Relaxed structures: amorphous C62Si24N14 at 3.075 g/cm³

A learned potential made each cell by melting and quenching, and DFT then relaxed it at 0 K.

A cell of the glass, at a fixed density (62 C, 14 N and 24 Si atoms), relaxed in r2SCAN+rVV10:
100
Lattice="9.5538 0 0 0 9.5538 0 0 0 9.5538" pbc="T T T"
C 1.496 7.358 0.108
Si 7.992 8.201 0.154
N 4.744 3.095 0.371
N 0.095 2.411 0.6
C 0.337 6.737 0.694
Si 1.507 3.292 0.777
Si 2.993 6.617 0.759
Si 1.575 9.249 0.77
Si 3.849 1.612 0.861
N 7.651 3.967 0.994
Si 5.247 7.844 1.091
Si 8.039 5.575 1.324
Si 6.734 0.88 1.479
N 3.575 8.126 1.558
C 6.89 8.592 1.58
C 2.389 2.079 1.839
Si 8.722 3.011 1.841
C 5.416 6.234 1.935
C 0.115 6.135 2.069
C 5.064 1.119 2.157
C 1.578 0.806 2.362
Si 1.499 4.861 2.384
C 3.01 5.795 2.39
C 6.686 5.821 2.44
C 4.433 5.47 2.505
C 7.856 1.662 2.649
C 9.437 7.254 3.047
C 7.076 8.397 3.032
C 4.872 0.089 3.235
C 2.843 2.473 3.214
Si 2.806 7.453 3.158
Si 9.54 1.28 3.313
C 6.514 4.793 3.293
Si 4.799 2.625 3.42
C 0.272 3.201 3.361
C 5.061 4.528 3.451
C 2.555 0.969 3.644
C 8.153 7.727 3.582
C 7.005 2.375 3.706
C 1.776 3.495 3.668
C 1.035 7.631 3.736
C 3.674 0.025 3.841
C 6.031 9.018 3.968
C 7.382 3.835 4.068
C 8.878 3.852 4.229
C 3.352 8.407 4.707
C 4.618 4.827 4.84
C 2.041 4.257 4.861
N 0.162 1.044 4.994
Si 6.425 1.254 4.954
C 8.131 7.709 4.998
N 4.92 2.046 5.085
C 0.972 8 5.086
C 3.235 4.989 5.196
C 5.692 8.092 5.167
Si 1.846 0.859 5.329
C 6.968 4.386 5.403
C 9.238 4.35 5.461
C 4.42 7.784 5.498
C 5.681 4.812 5.732
C 9.283 7.933 5.722
C 2.159 8.611 5.707
C 1.039 4.604 5.751
C 6.963 7.815 5.819
C 8.069 4.652 6.197
C 2.837 5.908 6.176
Si 8.873 0.887 6.418
N 7.238 1.309 6.483
N 2.542 1.9 6.475
Si 4.214 2.265 6.557
C 1.506 5.621 6.614
C 3.659 7.025 6.613
C 8.859 8.536 6.99
C 2.642 8.092 7.127
C 7.388 8.143 7.089
C 5.492 4.8 7.187
N 4.464 3.753 7.378
N 4.801 0.935 7.522
N 0.108 1.818 7.614
C 7.964 5.086 7.553
C 0.728 6.273 7.559
Si 6.417 0.769 7.892
Si 4.765 6.412 7.948
Si 1.813 1.912 8.002
C 6.676 4.652 8.123
C 8.99 5.884 8.096
C 1.336 7.563 8.108
C 0.212 8.569 8.114
Si 3.802 9.212 8.136
C 6.705 8.537 8.326
N 2.152 3.415 8.77
C 5.29 8.019 8.754
Si 3.725 4.019 8.86
Si 8.892 1.45 9.08
N 3.758 5.689 9.133
C 2.704 0.653 9.188
N 7.077 1.663 9.317
C 8.716 6.471 9.433
C 9.435 9.299 9.363
Si 6.437 3.471 9.469

A cell of the glass, at a fixed density (62 C, 14 N and 24 Si atoms), relaxed in r2SCAN+rVV10:
100
Lattice="9.5538 0 0 0 9.5538 0 0 0 9.5538" pbc="T T T"
C 7.191 4.785 0.147
C 6.653 6.134 0.306
Si 4.712 6.274 0.594
C 1.118 7.057 0.622
C 0.658 5.73 0.672
C 1.57 3.12 0.773
N 5.538 0.944 0.853
C 7.989 8.407 1.016
Si 3.325 3.713 1.15
C 1.495 1.591 1.171
C 8.139 2.344 1.181
Si 4.356 9.276 1.173
N 5.023 7.748 1.394
C 1.517 8.248 1.357
N 3.634 5.333 1.601
Si 6.679 7.36 1.636
Si 7.886 4.123 1.742
C 0.077 4.943 1.716
Si 6.981 1.124 1.806
C 0.811 3.775 1.862
Si 9.444 1.244 2.04
C 8.349 9.308 2.069
N 3.859 2.708 2.473
C 2.268 8.396 2.511
N 6.305 4.374 2.64
Si 2.583 1.499 2.679
C 3.372 9.438 2.787
Si 3.098 5.767 3.137
Si 5.367 3.04 3.259
N 6.995 7.138 3.289
C 6.648 1.785 3.479
Si 0.988 3.531 3.649
C 2.374 7.428 3.624
Si 8.441 8.148 3.621
Si 6.213 5.691 3.768
N 8.838 3.853 3.859
C 0.02 1.256 3.969
N 9.469 6.766 3.976
C 4.112 9.079 3.999
N 2.306 4.521 4.062
C 1.457 1.831 4.159
C 4.497 5.735 4.303
C 6.423 0.659 4.358
Si 8.177 2.375 4.425
C 1.19 7.104 4.475
C 3.492 7.943 4.593
Si 8.737 5.337 4.733
C 9.042 0.062 4.819
C 5.088 0.254 4.894
C 7.503 0.069 5.006
N 4.906 3.18 5.048
N 7.079 5.201 5.131
Si 3.578 4.407 5.201
C 4.407 6.873 5.172
C 2.164 1.696 5.494
Si 4.051 1.7 5.71
C 1.488 6.999 5.804
Si 6.422 3.86 6.027
C 0.307 4.956 6.029
C 7.022 8.755 5.989
Si 2.543 8.427 6.197
C 0.184 9.538 6.178
C 7.787 2.505 6.285
C 5.069 6.98 6.337
C 5.619 9.2 6.304
C 1.604 0.554 6.377
C 0.434 3.701 6.535
C 0.971 6.025 6.645
N 3.162 4.18 6.83
C 7.863 8.09 6.826
C 8.973 2.892 7.031
C 5.81 0.904 7.119
C 6.124 6.245 7.055
C 4.768 8.213 7.054
C 9.153 8.731 7.145
C 6.762 1.938 7.18
Si 1.903 2.983 7.301
C 4.448 1.375 7.522
C 5.935 4.838 7.521
C 7.229 7.012 7.556
C 1.961 1.082 7.815
C 1.021 6.07 8.028
Si 4.166 4.702 8.067
C 3.35 0.712 8.166
Si 3.347 7.818 8.232
C 6.874 2.659 8.536
C 9.239 2.747 8.46
C 6.805 4.169 8.567
C 0.094 8.469 8.556
N 3.79 6.229 8.725
C 1.183 7.344 8.708
C 0.998 3.539 8.937
C 7.497 6.969 8.888
C 0.828 5.051 8.973
Si 5.235 2.102 9.127
C 8.187 2.376 9.255
N 4.276 3.513 9.334
C 3.306 9.332 9.276
C 8.438 7.979 9.373
Si 1.454 0.121 9.496

A cell of the glass, at a fixed density (62 C, 14 N and 24 Si atoms), relaxed in r2SCAN+rVV10:
100
Lattice="9.5538 0 0 0 9.5538 0 0 0 9.5538" pbc="T T T"
C 3.603 0.755 0.057
C 1.515 5.988 0.096
C 8.596 4.499 0.224
C 7.176 5.094 0.254
C 2.579 6.984 0.324
C 2.36 9.424 0.275
C 6.931 2.117 0.395
N 0.352 2.014 0.606
Si 6.324 0.412 0.734
Si 8.847 7.445 0.682
Si 4.257 6.303 0.752
Si 3.726 3.455 0.919
C 4.6 0.51 1.092
Si 6.454 3.6 1.222
C 0.561 6.148 1.236
C 7.412 6.283 1.237
C 9.314 4.884 1.496
N 2.289 3.755 1.741
C 2.183 9.058 1.748
Si 0.701 3.248 1.795
C 2.409 7.561 1.754
C 8.381 8.722 1.91
Si 6.092 7.368 2.019
N 5.017 3.42 2.065
C 6.978 9.03 2.185
C 8.185 5.419 2.366
C 1.453 6.57 2.375
N 4.058 5.71 2.462
N 7.254 4.25 2.686
C 1.135 9.462 2.686
Si 3.874 0.478 2.754
Si 2.516 5.087 2.782
C 9.323 9.181 2.77
Si 5.428 4.787 3.159
Si 3.731 7.609 3.186
N 0.191 3.002 3.429
C 6.599 0.092 3.489
C 5.393 0.672 3.849
C 6.114 6.578 3.766
C 1.175 6.945 3.778
C 8.507 5.804 3.884
C 1.475 0.456 3.958
C 2.573 1.391 4.02
Si 8.38 3.869 3.998
C 8.914 9.447 4.1
N 2.47 4.403 4.289
C 4.989 7.173 4.426
C 2.351 7.4 4.413
C 7.608 0.006 4.468
Si 1.555 2.974 4.468
C 7.3 6.414 4.465
C 0.116 6.528 4.508
N 5.262 4.162 4.732
C 0.433 0.239 4.899
C 5.26 1.155 5.257
N 7.775 2.953 5.276
Si 3.692 4.022 5.361
Si 3.459 1.681 5.576
Si 6.077 2.943 5.576
C 7.335 0.081 5.838
C 4.883 7.264 5.801
C 2.412 7.555 5.819
C 7.278 6.589 5.851
C 0.116 6.782 5.935
N 0.916 3.348 6.101
C 6.114 0.494 6.244
C 0.143 0.544 6.332
Si 9.063 2.386 6.355
C 6.023 6.726 6.486
C 3.664 7.661 6.492
C 8.461 6.395 6.583
C 1.191 7.453 6.583
N 3.396 4.827 6.812
C 8.4 9.429 6.773
C 2.596 1.18 7.151
N 5.674 3.323 7.244
C 1.24 0.401 7.388
Si 1.964 4.04 7.408
C 5.882 0.56 7.688
N 8.249 2.462 7.8
Si 4.734 4.684 7.841
C 8.343 5.743 7.84
C 5.904 6.116 7.778
Si 4.053 0.329 7.925
C 3.739 8.094 7.902
C 1.16 8.281 7.88
C 8.157 8.965 8.024
C 2.647 2.419 8.094
Si 6.567 2.201 8.157
C 7.067 5.626 8.418
C 9.272 5.082 8.61
C 1.16 5.2 8.575
C 6.69 9.059 8.581
Si 5.381 7.63 8.736
C 2.465 8.13 8.841
C 9.391 8.51 8.793
Si 0.797 0.582 9.243
C 3.27 2.166 9.283
Si 8.561 2.69 9.42
N 4.287 4.739 9.47

A cell of the glass, at a fixed density (62 C, 14 N and 24 Si atoms), relaxed in r2SCAN+rVV10:
100
Lattice="9.5538 0 0 0 9.5538 0 0 0 9.5538" pbc="T T T"
Si 1.226 0.256 0.209
C 4.973 0.446 0.169
C 0.635 2.035 0.244
C 4.394 1.82 0.426
N 8.692 6.049 0.393
C 4.642 8.715 0.621
Si 0.48 6.978 0.68
N 7.451 8.332 0.711
C 5.245 3.154 0.767
C 4.657 5.776 0.939
C 4.319 4.315 1.116
N 7.515 1.514 1.346
Si 3.165 6.8 1.281
Si 7.433 6.722 1.393
C 3.136 3.895 1.619
C 1.035 2.311 1.808
C 3.847 8.434 1.831
Si 3.143 2.031 1.925
C 5.73 6.299 1.897
C 1.537 9.449 1.932
Si 7.553 9.474 1.929
Si 6.747 2.875 2.066
C 1.979 4.579 2.097
C 0.818 3.804 2.185
C 3.009 0.083 2.279
C 7.807 4.344 2.493
C 9.17 4.556 2.518
C 0.88 6.891 2.494
C 2.194 6.022 2.624
C 0.763 1.028 2.675
C 0.877 8.417 2.872
Si 5.238 7.754 3.019
C 9.148 9.517 2.966
N 6.311 9.101 3.118
C 9.448 5.989 3.184
C 8.095 6.611 3.247
C 5.748 5.866 3.345
C 7.192 5.372 3.535
C 2.864 0.165 3.738
C 6.383 2.406 3.936
Si 4.423 2.702 3.876
C 1.551 0.838 3.97
C 1.646 8.86 4.042
C 2.746 5.743 4.107
Si 4.427 4.93 4.172
Si 6.732 0.668 4.335
C 8.529 0.241 4.401
C 0.365 5.497 4.522
Si 8.283 7.871 4.677
C 7.407 3.092 4.754
C 7.549 4.566 4.827
C 1.63 4.983 4.784
C 9.257 1.253 5.236
C 8.945 4.745 5.196
N 4.334 8.124 5.237
Si 3.764 0.363 5.35
C 1.259 1.239 5.405
C 8.651 2.51 5.353
C 1.552 8.326 5.38
C 1.42 3.697 5.453
Si 2.928 7.071 5.458
C 3.594 2.275 5.588
C 2.107 2.507 5.575
C 9.528 3.608 5.644
C 0.234 7.728 5.726
N 5.958 0.441 5.854
N 4.94 4.991 5.878
C 7.137 7.314 5.982
C 2.045 0.042 6.142
Si 6.591 5.518 6.099
Si 5.679 8.282 6.287
Si 4.447 3.527 6.694
C 9.481 7.306 6.979
N 2.632 6.609 7.065
C 7.984 7.212 7.329
Si 6.399 1.259 7.367
N 5.916 2.903 7.364
C 2.123 9.416 7.588
C 7.409 5.792 7.74
Si 1.471 7.714 7.949
N 3.378 3.999 7.993
C 5.396 8.494 8.028
Si 2.281 5.314 8.067
N 7.95 0.795 8.161
C 5.353 0.282 8.386
C 0.804 4.309 8.408
C 2.655 2.888 8.481
C 6.181 5.579 8.594
C 2.636 0.496 8.691
Si 8.687 4.851 8.728
Si 8.062 8.636 8.672
C 1.275 3.043 8.785
Si 6.192 3.757 8.85
C 3.334 1.79 8.95
N 7.831 3.451 9.135
C 5.005 7.752 9.141
C 5.243 6.351 9.232
N 0.233 8.473 9.283
N 2.01 6.647 9.435
Si 8.394 1.913 9.457
